Relaxed structures from a DFT study of Al on Si's site at the Si core of the basal 90° Shockley partial in SiC (P63mc)

They can include metastable forms and reference structures, such as a clean host or a free molecule. Learned potentials proposed many of the starting structures, and made any amorphous part.

The defect in the dipole's cell (AlC448Si447, charge +2, net moment 1 μB), relaxed in r2SCAN:
896
Lattice="19.5527 -20.1928 -1.5565 17.7566 20.1928 1.5522 0 0 12.3107" pbc="T T T"
Si 8.975 -2.384 -0.186
C 8.889 -5.499 -0.064
C 17.571 -17.965 -0.009
Si 19.369 -17.34 -0.005
C 19.449 -15.449 -0.008
Si 15.938 -14.79 -0.006
Si 21.241 -14.824 -0.01
C 15.967 -12.904 -0.009
C 21.28 -12.922 -0.013
Si 14.205 -12.268 -0.011
Si 19.511 -12.287 -0.011
Si 24.851 -12.315 -0.02
C 14.203 -10.398 -0.013
C 19.519 -10.396 -0.012
C 24.864 -10.402 -0.014
Si 12.429 -9.783 -0.015
Si 17.742 -9.764 -0.012
Si 23.083 -9.76 -0.012
Si 28.432 -9.771 -0.016
C 12.412 -7.912 -0.02
C 17.721 -7.872 -0.012
C 23.076 -7.847 -0.01
C 28.442 -7.839 -0.01
Si 8.882 -7.346 -0.037
Si 14.172 -7.278 -0.013
Si 19.49 -7.242 -0.011
Si 24.858 -7.208 -0.01
Si 30.235 -7.222 -0.013
C 14.132 -5.403 -0.01
C 19.439 -5.351 -0.01
C 24.833 -5.291 -0.006
C 30.263 -5.302 -0.013
Si 10.645 -4.883 -0.02
Si 5.407 -4.809 -0.021
Si 15.876 -4.746 -0.008
Si 21.203 -4.71 -0.012
Si 32.085 -4.707 -0.005
Si 26.622 -4.634 0.028
C 10.654 -3.053 -0.01
C 5.487 -2.923 -0.018
C 15.778 -2.855 -0.001
C 21.094 -2.812 -0.016
C 32.167 -2.796 -0.005
Si 13.991 -2.252 0.002
Si 3.787 -2.237 0.012
Si 19.27 -2.199 -0.009
Si 30.385 -2.157 -0.006
Si 24.664 -2.131 0.006
C 13.791 -0.365 0.026
C 19.068 -0.313 -0.008
C 30.667 -0.253 -0.008
C 35.995 -0.304 -0.001
C 26.581 -2.693 0.079
C 4.049 -0.345 0.073
Si 5.931 0.244 0.124
Si 11.993 0.229 0.071
Si 27.213 0.559 0.39
Si 9.406 0.205 1.202
C 8.07 -3.024 1.362
Si 25.101 0.541 1.408
C 8.968 2.095 1.413
C 20.224 -17.98 1.537
Si 22.037 -17.362 1.539
C 22.115 -15.467 1.531
C 16.802 -15.431 1.53
Si 23.918 -14.853 1.523
Si 18.584 -14.805 1.53
C 13.324 -12.878 1.528
C 18.62 -12.912 1.528
C 23.95 -12.941 1.522
Si 16.856 -12.277 1.528
Si 22.177 -12.298 1.526
C 11.548 -10.403 1.524
C 16.859 -10.396 1.527
C 22.189 -10.396 1.527
C 27.538 -10.414 1.522
Si 9.772 -9.797 1.521
Si 15.084 -9.771 1.526
Si 20.408 -9.763 1.528
Si 25.759 -9.763 1.524
C 9.765 -7.936 1.509
C 15.064 -7.89 1.525
C 20.392 -7.862 1.528
C 25.762 -7.837 1.528
Si 11.53 -7.318 1.524
Si 16.825 -7.254 1.528
Si 22.167 -7.23 1.528
Si 27.549 -7.202 1.533
C 6.255 -5.452 1.516
C 11.51 -5.46 1.528
C 16.775 -5.369 1.53
C 22.122 -5.332 1.529
C 27.558 -5.278 1.544
Si 8.028 -4.872 1.456
Si 13.243 -4.783 1.528
Si 18.529 -4.726 1.53
Si 23.893 -4.684 1.529
Si 29.384 -4.675 1.539
C 2.884 -2.869 1.543
C 13.17 -2.894 1.54
C 18.42 -2.832 1.532
C 23.786 -2.784 1.525
C 29.456 -2.77 1.545
Si 6.371 -2.356 1.527
Si 11.397 -2.309 1.525
Si 16.614 -2.216 1.54
Si 21.945 -2.179 1.525
Si 33.121 -2.187 1.541
C 21.714 -0.293 1.515
C 33.363 -0.288 1.527
Si 19.904 0.33 1.531
Si 35.169 0.337 1.539
C 14.387 2.178 1.549
C 19.732 2.221 1.536
C 24.913 2.39 1.545
Si 5.18 2.796 1.546
Si 10.754 2.756 1.515
Si 16.157 2.822 1.543
Si 21.469 2.87 1.532
C 5.245 4.696 1.536
C 10.688 4.658 1.53
C 16.07 4.712 1.54
C 21.398 4.752 1.538
C 31.917 4.782 1.547
Si 7.055 5.304 1.508
Si 12.47 5.313 1.538
Si 17.838 5.356 1.539
Si 23.143 5.415 1.543
Si 28.421 5.473 1.548
C 7.075 7.226 1.526
C 12.444 7.224 1.54
C 17.799 7.251 1.541
C 23.118 7.289 1.542
C 28.424 7.33 1.541
Si 10.654 7.848 1.537
Si 16.012 7.869 1.541
Si 21.339 7.894 1.54
Si 26.649 7.93 1.543
C 10.658 9.768 1.542
C 16.006 9.764 1.543
C 21.327 9.769 1.54
C 26.643 9.785 1.535
Si 14.229 10.398 1.544
Si 19.556 10.399 1.542
Si 24.865 10.392 1.537
C 14.25 12.307 1.547
C 19.57 12.289 1.545
C 24.865 12.256 1.534
Si 16.039 12.927 1.547
Si 21.346 12.902 1.542
C 21.387 14.784 1.543
Si 27.665 -2.106 1.6
C 11.158 -0.42 1.592
C 1.335 -0.316 1.555
C 16.403 -0.33 1.557
Si 3.148 0.303 1.57
Si 14.575 0.286 1.582
Si 29.94 0.398 1.57
C 3.347 2.194 1.553
C 30.084 2.287 1.565
Si 31.858 2.903 1.557
Si 26.653 3.015 1.592
C 26.661 4.861 1.568
C 16.092 14.824 1.551
Si 17.89 15.449 1.551
C 17.997 17.347 1.558
Si 16.251 17.991 1.557
C 28.182 -0.243 1.74
C 6.742 -0.521 1.76
C 8.275 -0.525 2.471
Si 8.807 -2.354 2.905
Si 8.882 -7.333 3.044
C 8.878 -5.475 3.019
Si 10.618 -4.827 3.048
Si 24.683 -2.127 3.034
C 30.819 -0.252 3.048
C 24.402 -0.24 2.983
Si 22.556 0.364 3.035
Si 7.941 2.718 2.972
C 7.952 4.64 3.026
C 17.568 -17.964 3.073
Si 19.364 -17.339 3.074
C 19.447 -15.448 3.07
Si 15.949 -14.776 3.069
Si 21.239 -14.823 3.068
C 15.974 -12.895 3.068
C 21.279 -12.921 3.065
Si 14.208 -12.269 3.068
Si 19.51 -12.287 3.067
Si 24.853 -12.317 3.058
C 14.206 -10.4 3.066
C 19.518 -10.396 3.067
C 24.865 -10.403 3.063
Si 12.432 -9.787 3.063
Si 17.741 -9.765 3.067
Si 23.083 -9.761 3.065
Si 28.432 -9.771 3.064
C 12.418 -7.922 3.058
C 17.72 -7.873 3.067
C 23.076 -7.848 3.067
C 28.442 -7.839 3.072
Si 14.174 -7.279 3.062
Si 19.489 -7.242 3.067
Si 24.857 -7.209 3.066
Si 30.235 -7.219 3.077
C 14.135 -5.404 3.063
C 19.438 -5.351 3.069
C 24.832 -5.293 3.066
C 30.262 -5.296 3.088
Si 5.408 -4.814 3.065
Si 15.876 -4.745 3.069
Si 21.201 -4.711 3.067
Si 32.088 -4.707 3.079
Si 26.62 -4.637 3.068
C 5.492 -2.937 3.074
C 10.575 -2.933 3.055
C 15.776 -2.852 3.076
C 21.091 -2.814 3.067
C 32.179 -2.806 3.088
C 26.572 -2.698 3.062
Si 3.782 -2.247 3.083
Si 13.982 -2.246 3.084
Si 19.27 -2.2 3.071
Si 30.413 -2.124 3.083
C 13.706 -0.365 3.139
C 3.966 -0.349 3.114
C 19.068 -0.314 3.07
C 35.996 -0.303 3.087
Si 5.763 0.241 3.148
Si 0.503 0.322 3.1
Si 17.257 0.313 3.084
Si 32.567 0.364 3.076
C 6.064 2.131 3.069
C 11.665 2.12 3.086
C 17.077 2.204 3.08
C 22.355 2.249 3.073
C 32.708 2.255 3.084
C 27.526 2.384 3.13
Si 13.456 2.781 3.088
Si 18.828 2.845 3.074
Si 24.062 2.943 3.085
Si 34.487 2.875 3.083
Si 29.276 3.012 3.093
C 13.379 4.68 3.079
C 18.744 4.73 3.077
C 24.029 4.809 3.092
C 29.298 4.857 3.081
Si 9.758 5.275 3.065
Si 15.158 5.334 3.08
Si 20.499 5.378 3.077
Si 31.069 5.447 3.084
Si 25.775 5.466 3.095
C 9.757 7.205 3.075
C 15.123 7.237 3.081
C 20.464 7.265 3.079
C 25.767 7.324 3.085
Si 7.976 7.856 3.069
Si 13.333 7.856 3.081
Si 18.682 7.88 3.079
Si 23.99 7.915 3.08
Si 29.31 7.931 3.08
C 13.332 9.764 3.083
C 18.671 9.767 3.081
C 23.981 9.777 3.077
Si 11.553 10.41 3.082
Si 16.897 10.398 3.082
Si 22.208 10.397 3.079
C 11.569 12.336 3.088
C 16.917 12.298 3.085
C 22.215 12.275 3.08
Si 13.367 12.942 3.087
Si 18.698 12.919 3.085
Si 23.989 12.875 3.072
C 13.411 14.846 3.091
C 18.75 14.809 3.088
Si 20.537 15.429 3.085
Si 15.223 15.461 3.092
C 15.326 17.362 3.096
Si 18.908 17.979 3.098
Si 11.823 0.22 3.187
Si 27.871 0.576 3.413
Si 8.339 0.214 4.294
C 8.056 -3.004 4.496
Si 29.973 0.548 4.495
C 8.795 2.081 4.503
C 20.219 -17.979 4.614
Si 22.033 -17.359 4.615
C 22.113 -15.465 4.606
C 16.798 -15.434 4.609
Si 23.916 -14.852 4.598
Si 18.582 -14.807 4.609
C 13.32 -12.884 4.606
C 18.619 -12.913 4.607
C 23.95 -12.941 4.597
Si 16.856 -12.277 4.607
Si 22.176 -12.298 4.603
C 11.549 -10.404 4.602
C 16.858 -10.396 4.607
C 22.189 -10.397 4.604
C 27.537 -10.415 4.599
Si 9.772 -9.799 4.596
Si 15.084 -9.77 4.605
Si 20.408 -9.762 4.605
Si 25.759 -9.762 4.602
C 9.765 -7.939 4.582
C 15.063 -7.888 4.603
C 20.393 -7.86 4.606
C 25.76 -7.836 4.606
Si 11.528 -7.316 4.588
Si 16.824 -7.254 4.606
Si 22.169 -7.228 4.606
Si 27.543 -7.194 4.609
C 6.256 -5.458 4.597
C 11.508 -5.454 4.581
C 16.775 -5.369 4.608
C 22.128 -5.326 4.606
C 27.534 -5.255 4.618
Si 8.02 -4.864 4.555
Si 13.249 -4.795 4.602
Si 18.528 -4.726 4.608
Si 23.903 -4.678 4.603
Si 29.336 -4.621 4.611
C 2.886 -2.863 4.624
C 13.184 -2.916 4.612
C 18.419 -2.832 4.611
C 23.818 -2.766 4.595
C 29.331 -2.633 4.61
Si 11.416 -2.362 4.625
Si 6.375 -2.297 4.61
Si 16.615 -2.216 4.615
Si 21.957 -2.179 4.6
Si 33.127 -2.181 4.618
Si 27.38 -2.088 4.647
C 16.417 -0.33 4.622
C 21.726 -0.293 4.583
C 33.356 -0.285 4.626
Si 14.601 0.288 4.639
Si 19.903 0.332 4.604
Si 35.157 0.339 4.628
Si 25.106 0.401 4.556
C 3.361 2.188 4.638
C 14.403 2.18 4.622
C 19.727 2.221 4.614
C 24.956 2.293 4.613
C 30.139 2.396 4.62
Si 10.684 2.683 4.598
Si 5.199 2.781 4.63
Si 16.165 2.825 4.619
Si 21.461 2.872 4.608
Si 31.893 2.946 4.62
Si 26.657 3.003 4.638
C 10.655 4.617 4.61
C 5.252 4.686 4.617
C 16.075 4.713 4.618
C 21.395 4.753 4.616
C 31.937 4.812 4.62
C 26.658 4.851 4.634
Si 7.062 5.291 4.588
Si 12.453 5.293 4.615
Si 17.84 5.358 4.617
Si 23.135 5.427 4.618
Si 28.421 5.465 4.624
C 7.078 7.218 4.604
C 12.436 7.213 4.617
C 17.801 7.252 4.618
C 23.114 7.296 4.619
C 28.423 7.326 4.62
Si 10.652 7.848 4.614
Si 16.014 7.869 4.619
Si 21.336 7.897 4.618
Si 26.649 7.931 4.62
C 10.657 9.768 4.619
C 16.007 9.765 4.621
C 21.326 9.771 4.618
C 26.643 9.785 4.612
Si 14.23 10.4 4.622
Si 19.555 10.399 4.62
Si 24.866 10.394 4.614
C 14.25 12.308 4.626
C 19.569 12.289 4.623
C 24.866 12.261 4.611
Si 16.04 12.927 4.625
Si 21.344 12.902 4.62
C 16.093 14.824 4.629
C 21.386 14.782 4.622
Si 17.891 15.45 4.629
C 18 17.349 4.637
Si 16.253 17.991 4.637
C 6.591 -0.401 4.69
C 1.348 -0.317 4.65
C 26.859 -0.244 4.712
Si 3.175 0.298 4.672
C 11.027 -0.533 4.835
C 9.484 -0.553 5.512
Si 8.975 -2.384 5.97
C 19.446 -15.45 6.149
Si 15.935 -14.791 6.145
Si 21.24 -14.825 6.146
C 15.966 -12.905 6.145
C 21.279 -12.923 6.144
Si 14.205 -12.268 6.144
Si 19.51 -12.288 6.145
Si 24.851 -12.315 6.136
C 14.203 -10.399 6.143
C 19.519 -10.396 6.145
C 24.863 -10.402 6.141
Si 12.429 -9.783 6.14
Si 17.742 -9.764 6.145
Si 23.082 -9.761 6.143
Si 28.432 -9.77 6.139
C 12.412 -7.912 6.135
C 17.721 -7.872 6.145
C 23.074 -7.849 6.145
C 28.441 -7.837 6.145
Si 8.882 -7.346 6.119
Si 14.171 -7.278 6.142
Si 19.49 -7.242 6.145
Si 24.855 -7.211 6.145
Si 30.233 -7.217 6.139
C 8.889 -5.5 6.091
C 14.132 -5.403 6.145
C 19.44 -5.35 6.146
C 24.828 -5.295 6.148
C 30.257 -5.293 6.137
Si 10.645 -4.883 6.135
Si 5.407 -4.809 6.134
Si 15.876 -4.747 6.148
Si 21.204 -4.709 6.145
Si 32.078 -4.698 6.146
C 10.654 -3.053 6.146
C 5.487 -2.923 6.138
C 21.097 -2.81 6.143
C 32.153 -2.787 6.144
Si 19.271 -2.199 6.148
Si 30.371 -2.119 6.133
C 24.3 -0.261 6.105
C 30.642 -0.219 6.098
Si 22.504 0.367 6.133
Si 32.491 0.376 6.133
C 11.692 2.121 6.141
C 22.354 2.252 6.147
Si 7.952 2.721 6.091
Si 24.063 2.949 6.13
C 7.956 4.643 6.126
Si 9.758 5.279 6.144
Si 7.976 7.856 6.146
C 17.56 -17.966 6.151
Si 19.363 -17.341 6.152
Si 26.615 -4.645 6.172
C 15.778 -2.855 6.154
C 26.559 -2.711 6.215
Si 13.991 -2.252 6.157
Si 3.787 -2.237 6.168
Si 24.66 -2.143 6.16
C 13.79 -0.365 6.181
C 4.049 -0.345 6.23
C 19.073 -0.312 6.152
C 35.987 -0.303 6.169
Si 11.993 0.229 6.226
Si 0.489 0.323 6.178
Si 17.248 0.312 6.165
C 6.096 2.14 6.185
C 17.075 2.204 6.161
C 32.69 2.257 6.16
C 27.506 2.376 6.183
Si 13.468 2.794 6.152
Si 18.827 2.844 6.156
Si 34.478 2.873 6.162
Si 29.271 2.975 6.157
C 13.384 4.687 6.155
C 18.744 4.729 6.157
C 24.03 4.809 6.15
C 29.289 4.832 6.164
Si 15.161 5.337 6.155
Si 20.499 5.378 6.156
Si 31.063 5.437 6.158
Si 25.776 5.469 6.163
C 9.758 7.207 6.152
C 15.125 7.239 6.157
C 20.464 7.264 6.157
C 25.767 7.326 6.158
Si 13.334 7.855 6.155
Si 18.682 7.88 6.158
Si 23.99 7.916 6.157
Si 29.309 7.931 6.158
C 13.333 9.762 6.159
C 18.671 9.766 6.159
C 23.981 9.778 6.154
Si 11.555 10.406 6.159
Si 16.897 10.398 6.161
Si 22.208 10.397 6.157
C 11.574 12.327 6.165
C 16.917 12.298 6.164
C 22.215 12.274 6.157
Si 13.369 12.941 6.166
Si 18.698 12.919 6.163
Si 23.989 12.872 6.152
C 13.415 14.845 6.172
C 18.75 14.81 6.167
Si 20.537 15.432 6.165
Si 15.224 15.461 6.17
C 15.329 17.362 6.175
Si 18.909 17.98 6.18
Si 5.931 0.244 6.28
Si 27.239 0.568 6.335
Si 9.407 0.205 7.357
C 8.071 -3.025 7.517
Si 8.029 -4.872 7.612
Si 29.875 0.422 7.646
Si 25.023 0.558 7.584
C 8.968 2.095 7.568
C 20.221 -17.981 7.693
Si 22.036 -17.363 7.694
C 22.114 -15.467 7.686
C 16.793 -15.434 7.686
Si 23.917 -14.854 7.678
Si 18.579 -14.807 7.686
C 13.323 -12.882 7.684
C 18.617 -12.914 7.684
C 23.95 -12.942 7.677
Si 16.853 -12.28 7.683
Si 22.176 -12.298 7.681
C 11.548 -10.405 7.68
C 16.857 -10.399 7.683
C 22.189 -10.397 7.682
C 27.538 -10.414 7.677
Si 9.772 -9.799 7.676
Si 15.084 -9.772 7.682
Si 20.408 -9.763 7.683
Si 25.759 -9.763 7.68
C 9.765 -7.937 7.665
C 15.063 -7.891 7.68
C 20.392 -7.862 7.684
C 25.761 -7.838 7.683
Si 11.529 -7.319 7.68
Si 16.825 -7.255 7.683
Si 22.167 -7.23 7.684
Si 27.547 -7.202 7.688
C 6.255 -5.452 7.671
C 11.51 -5.46 7.683
C 16.775 -5.37 7.686
C 22.123 -5.331 7.685
C 27.554 -5.275 7.697
Si 13.243 -4.784 7.684
Si 18.529 -4.726 7.685
Si 23.895 -4.686 7.687
Si 29.379 -4.676 7.69
C 2.883 -2.869 7.699
C 13.17 -2.894 7.695
C 18.419 -2.832 7.687
C 23.792 -2.78 7.689
C 29.441 -2.768 7.692
Si 6.371 -2.356 7.682
Si 11.397 -2.309 7.681
Si 16.613 -2.216 7.695
Si 21.948 -2.181 7.687
Si 33.098 -2.184 7.691
Si 27.639 -2.138 7.704
C 11.158 -0.42 7.747
C 1.336 -0.317 7.713
C 16.402 -0.331 7.712
C 21.727 -0.291 7.687
C 28.098 -0.293 7.664
C 33.299 -0.282 7.69
Si 3.149 0.303 7.727
Si 14.575 0.285 7.737
Si 19.904 0.332 7.694
Si 35.141 0.34 7.7
C 3.347 2.194 7.709
C 14.387 2.178 7.704
C 19.735 2.222 7.694
C 30.065 2.292 7.699
C 24.923 2.386 7.689
Si 5.18 2.796 7.701
Si 10.754 2.756 7.67
Si 16.156 2.822 7.699
Si 21.471 2.875 7.691
Si 31.848 2.904 7.693
Si 26.663 3.036 7.723
C 5.245 4.696 7.692
C 10.688 4.658 7.686
C 16.07 4.712 7.696
C 21.4 4.753 7.696
C 31.912 4.781 7.698
C 26.657 4.872 7.702
Si 7.055 5.304 7.664
Si 12.47 5.313 7.694
Si 17.838 5.357 7.695
Si 23.145 5.413 7.699
Si 28.424 5.471 7.7
C 7.075 7.226 7.682
C 12.444 7.224 7.695
C 17.799 7.251 7.696
C 23.12 7.287 7.697
C 28.426 7.328 7.697
Si 10.654 7.848 7.693
Si 16.012 7.869 7.697
Si 21.34 7.893 7.696
Si 26.649 7.928 7.698
C 10.657 9.768 7.697
C 16.006 9.764 7.699
C 21.328 9.768 7.696
C 26.643 9.784 7.69
Si 14.229 10.398 7.7
Si 19.556 10.399 7.698
Si 24.866 10.391 7.693
C 14.25 12.308 7.704
C 19.57 12.289 7.7
C 24.865 12.256 7.689
Si 16.039 12.928 7.704
Si 21.346 12.902 7.697
C 16.091 14.825 7.709
C 21.387 14.784 7.699
Si 17.889 15.45 7.708
C 17.995 17.348 7.716
Si 16.248 17.992 7.715
C 6.743 -0.521 7.915
C 8.276 -0.525 8.627
Si 8.808 -2.355 9.06
Si 7.941 2.718 9.127
C 17.559 -17.965 9.225
Si 19.362 -17.34 9.228
C 19.444 -15.449 9.225
Si 15.941 -14.785 9.226
Si 21.238 -14.823 9.223
C 15.968 -12.903 9.224
C 21.278 -12.922 9.22
Si 14.205 -12.271 9.224
Si 19.508 -12.288 9.222
Si 24.853 -12.317 9.213
C 14.205 -10.402 9.221
C 19.518 -10.396 9.222
C 24.865 -10.403 9.219
Si 12.431 -9.788 9.218
Si 17.741 -9.766 9.222
Si 23.084 -9.761 9.221
Si 28.432 -9.77 9.219
C 12.418 -7.922 9.213
C 17.72 -7.874 9.222
C 23.077 -7.847 9.222
C 28.44 -7.838 9.228
Si 8.882 -7.334 9.199
Si 14.174 -7.28 9.217
Si 19.489 -7.243 9.223
Si 24.859 -7.209 9.222
Si 30.234 -7.221 9.231
C 8.878 -5.475 9.174
C 14.135 -5.404 9.218
C 19.438 -5.352 9.224
C 24.837 -5.291 9.223
C 30.258 -5.299 9.241
Si 5.408 -4.815 9.22
Si 10.618 -4.827 9.204
Si 15.875 -4.745 9.224
Si 21.202 -4.712 9.223
Si 32.079 -4.705 9.233
Si 26.627 -4.634 9.23
C 5.493 -2.938 9.229
C 10.575 -2.934 9.211
C 15.774 -2.852 9.231
C 21.09 -2.815 9.223
C 32.154 -2.791 9.241
C 26.594 -2.682 9.228
Si 3.783 -2.247 9.238
Si 13.982 -2.246 9.239
Si 19.268 -2.201 9.227
Si 30.367 -2.158 9.246
Si 24.704 -2.142 9.201
C 19.063 -0.315 9.226
C 35.985 -0.303 9.238
C 24.477 -0.239 9.175
C 30.621 -0.245 9.229
Si 17.254 0.312 9.239
Si 22.558 0.374 9.214
Si 32.521 0.383 9.233
C 6.065 2.131 9.224
C 11.665 2.12 9.241
C 17.078 2.205 9.235
C 22.368 2.252 9.232
C 32.676 2.259 9.24
Si 13.455 2.782 9.244
Si 18.828 2.846 9.232
Si 34.476 2.875 9.239
Si 29.248 2.996 9.225
C 7.952 4.64 9.181
C 13.379 4.68 9.235
C 18.745 4.731 9.233
C 24.037 4.803 9.247
C 29.298 4.844 9.24
Si 9.758 5.275 9.22
Si 15.157 5.334 9.236
Si 20.5 5.379 9.234
Si 31.063 5.442 9.236
C 9.757 7.205 9.23
C 15.123 7.238 9.236
C 20.464 7.265 9.234
C 25.77 7.32 9.24
Si 7.976 7.856 9.224
Si 13.333 7.857 9.236
Si 18.682 7.88 9.235
Si 23.992 7.913 9.236
Si 29.31 7.929 9.237
C 13.331 9.765 9.238
C 18.672 9.766 9.236
C 23.983 9.776 9.232
Si 11.553 10.411 9.237
Si 16.897 10.399 9.238
Si 22.209 10.396 9.234
C 11.567 12.338 9.241
C 16.917 12.298 9.241
C 22.216 12.274 9.235
Si 13.365 12.945 9.242
Si 18.699 12.919 9.24
Si 23.989 12.874 9.228
C 18.75 14.809 9.244
C 13.405 14.853 9.245
Si 20.537 15.429 9.241
Si 15.218 15.465 9.246
C 13.705 -0.365 9.294
C 3.968 -0.349 9.268
Si 5.764 0.241 9.303
Si 11.823 0.22 9.342
Si 0.499 0.322 9.254
Al 27.555 0.556 9.307
C 27.504 2.45 9.254
Si 24.078 2.941 9.256
Si 25.783 5.46 9.253
C 15.311 17.37 9.251
Si 18.907 17.979 9.254
Si 8.339 0.214 10.449
C 9.766 -7.939 10.737
Si 11.528 -7.317 10.743
C 11.508 -5.454 10.736
Si 8.02 -4.864 10.711
C 8.057 -3.004 10.651
C 21.719 -0.295 10.735
C 8.795 2.081 10.658
Si 7.062 5.291 10.743
C 20.221 -17.979 10.765
Si 22.034 -17.359 10.768
C 22.113 -15.465 10.76
C 16.796 -15.435 10.765
Si 23.917 -14.852 10.753
Si 18.581 -14.807 10.764
C 13.32 -12.887 10.763
C 18.618 -12.913 10.762
C 23.95 -12.941 10.752
Si 16.854 -12.28 10.763
Si 22.176 -12.297 10.758
C 11.549 -10.405 10.757
C 16.857 -10.398 10.761
C 22.189 -10.396 10.759
C 27.537 -10.415 10.755
Si 9.772 -9.799 10.751
Si 15.084 -9.77 10.759
Si 20.408 -9.762 10.761
Si 25.759 -9.762 10.758
C 15.063 -7.889 10.758
C 20.394 -7.86 10.761
C 25.76 -7.836 10.762
Si 16.824 -7.254 10.761
Si 22.17 -7.227 10.761
Si 27.543 -7.195 10.767
C 6.256 -5.458 10.752
C 16.774 -5.37 10.763
C 22.13 -5.326 10.761
C 27.536 -5.255 10.779
Si 13.249 -4.795 10.758
Si 18.528 -4.727 10.763
Si 23.906 -4.678 10.76
Si 29.342 -4.639 10.774
C 2.886 -2.864 10.778
C 13.184 -2.916 10.767
C 18.417 -2.833 10.765
C 23.823 -2.768 10.75
C 29.346 -2.67 10.783
Si 11.416 -2.362 10.781
Si 6.375 -2.297 10.765
Si 16.614 -2.217 10.77
Si 21.959 -2.18 10.755
Si 33.117 -2.187 10.772
Si 27.434 -2.087 10.833
C 6.592 -0.402 10.845
C 1.351 -0.317 10.8
C 16.414 -0.331 10.776
C 33.327 -0.284 10.768
Si 3.176 0.298 10.825
Si 14.599 0.288 10.794
Si 19.901 0.331 10.756
Si 35.152 0.339 10.775
Si 25.181 0.415 10.776
Si 30.122 0.54 10.787
C 3.361 2.188 10.792
C 14.402 2.18 10.777
C 19.73 2.221 10.768
C 24.974 2.294 10.784
C 30.075 2.347 10.787
Si 10.684 2.683 10.754
Si 5.2 2.781 10.784
Si 16.164 2.825 10.774
Si 21.466 2.872 10.77
Si 31.878 2.935 10.783
Si 26.677 2.997 10.815
C 10.655 4.617 10.765
C 5.252 4.686 10.772
C 16.075 4.714 10.773
C 21.398 4.753 10.771
C 26.662 4.849 10.8
C 31.917 4.796 10.779
Si 12.452 5.293 10.771
Si 17.84 5.358 10.772
Si 23.14 5.424 10.777
Si 28.424 5.459 10.786
C 7.078 7.219 10.759
C 12.436 7.213 10.773
C 17.8 7.252 10.773
C 23.116 7.294 10.774
C 28.426 7.321 10.777
Si 10.652 7.848 10.77
Si 16.013 7.869 10.774
Si 21.338 7.896 10.773
Si 26.65 7.925 10.778
C 10.657 9.768 10.774
C 16.007 9.765 10.776
C 21.327 9.77 10.773
C 26.643 9.781 10.768
Si 14.229 10.4 10.776
Si 19.555 10.399 10.775
Si 24.867 10.392 10.77
C 14.249 12.31 10.779
C 19.57 12.288 10.778
C 24.866 12.26 10.766
Si 16.039 12.928 10.78
Si 21.345 12.901 10.775
C 16.091 14.826 10.783
C 21.386 14.782 10.777
Si 17.89 15.451 10.784
C 17.994 17.351 10.791
Si 16.246 17.992 10.79
C 11.027 -0.533 10.991
C 27.097 -0.229 10.987
C 9.485 -0.553 11.668
C 24.291 -0.263 12.249
Si 7.952 2.721 12.246
Si 0.494 0.323 12.326
Si 17.247 0.312 12.318
Si 22.519 0.356 12.276
Si 32.541 0.374 12.317
C 6.096 2.14 12.34
C 11.691 2.121 12.297
C 17.074 2.204 12.315
C 22.358 2.247 12.3
C 32.684 2.255 12.318
Si 13.467 2.793 12.307
Si 18.827 2.843 12.31
Si 24.068 2.946 12.308
Si 34.481 2.874 12.32
C 7.956 4.643 12.281
C 13.384 4.687 12.31
C 18.744 4.729 12.311
C 24.031 4.809 12.307
C 29.291 4.824 12.326
Si 9.759 5.279 12.3
Si 15.16 5.337 12.31
Si 20.499 5.378 12.311
Si 31.058 5.434 12.323
Si 25.78 5.46 12.33
C 9.758 7.207 12.307
C 15.125 7.239 12.312
C 20.464 7.264 12.312
C 25.768 7.32 12.318
Si 7.976 7.856 12.302
Si 13.334 7.855 12.311
Si 18.682 7.88 12.313
Si 23.991 7.914 12.314
Si 29.309 7.93 12.314
C 13.334 9.762 12.313
C 18.671 9.766 12.314
C 23.982 9.776 12.309
Si 11.555 10.406 12.314
Si 16.897 10.399 12.315
Si 22.209 10.396 12.312
C 11.573 12.326 12.319
C 16.916 12.298 12.318
C 22.216 12.274 12.313
Si 13.368 12.941 12.32
Si 18.698 12.919 12.317
Si 23.99 12.871 12.307
C 13.413 14.847 12.323
C 18.75 14.811 12.321
Si 20.538 15.432 12.319
Si 15.223 15.462 12.324
C 15.322 17.366 12.328
Si 18.909 17.98 12.333
C 27.507 2.375 12.382
Si 29.247 2.964 12.361
